Relaxed point defects in Sr2SbLi4Te2Br (P3m1)

Each is one defect in a periodic cell, named by the atoms that it adds and removes. Nearby atoms may have rearranged, and its site needn't be the most stable one. Unless it was free, the lattice is the bulk crystal's, which may come from another functional.

One Br vacancy (Br6Li28Sb7Sr14Te14), relaxed in r2SCAN+rVV10:
69
Lattice="9.4456 8.1801 0 2.3614 -12.2702 0 7.0842 20.4503 -14.7519" pbc="T T T"
Sr 9.444 8.171 -14.704
Sr 11.8 12.276 -14.704
Sr 9.443 16.381 -14.725
Sr 14.168 16.36 -14.688
Sr 16.549 20.442 -14.725
Sr 11.816 20.453 -14.704
Sr 14.152 24.528 -14.725
Sb 9.447 10.901 -13.122
Sb 14.162 10.908 -13.122
Sb 7.084 14.997 -13.14
Sb 11.79 15.009 -13.118
Sb 16.528 14.976 -13.118
Sb 9.45 19.092 -13.122
Sb 14.187 19.095 -13.118
Li 11.807 9.543 -12.241
Li 9.44 13.64 -12.24
Li 14.159 13.638 -12.234
Li 7.081 17.715 -12.24
Li 11.816 17.73 -12.234
Li 16.531 17.713 -12.234
Li 14.177 21.815 -12.24
Li 7.084 6.813 -10.385
Li 11.806 6.818 -10.378
Li 9.447 10.906 -10.378
Li 14.167 10.906 -10.378
Li 7.084 14.997 -10.398
Li 11.803 14.999 -10.385
Li 14.172 19.089 -10.385
Te 7.082 1.365 -9.34
Te 9.448 5.454 -9.34
Te 7.089 9.543 -9.337
Te 11.807 9.543 -9.324
Te 9.445 13.631 -9.34
Te 14.165 13.63 -9.337
Te 11.805 17.728 -9.337
Sr 7.087 4.09 -7.544
Sr 11.806 4.087 -7.544
Sr 4.723 8.18 -7.548
Sr 9.442 8.177 -7.536
Sr 14.173 8.179 -7.536
Sr 7.082 12.273 -7.544
Sr 11.806 12.275 -7.536
Te 7.087 -1.367 -5.491
Te 4.739 2.731 -5.457
Te 9.446 2.727 -5.492
Te 7.079 6.816 -5.491
Te 11.802 6.8 -5.457
Te 9.434 10.919 -5.457
Te 11.809 15.002 -5.491
Li 11.807 9.543 -4.931
Li 4.725 -2.724 -4.778
Li 7.095 1.356 -4.761
Li 11.808 1.376 -4.761
Li 9.434 5.448 -4.761
Li 4.72 5.454 -4.778
Li 7.085 9.541 -4.778
Li 4.749 -5.388 -2.788
Li 7.128 -1.419 -2.788
Li 2.416 -0.709 -2.829
Li 4.129 2.447 -2.829
Li 9.446 2.727 -2.786
Li 7.014 6.806 -2.788
Li 9.985 10.532 -2.829
Br 4.872 -2.77 -2.14
Br 9.333 -2.835 -2.14
Br 7.278 1.225 -2.14
Br 11.83 1.601 -2.14
Br 9.228 5.355 -2.14
Br 4.685 5.604 -2.14
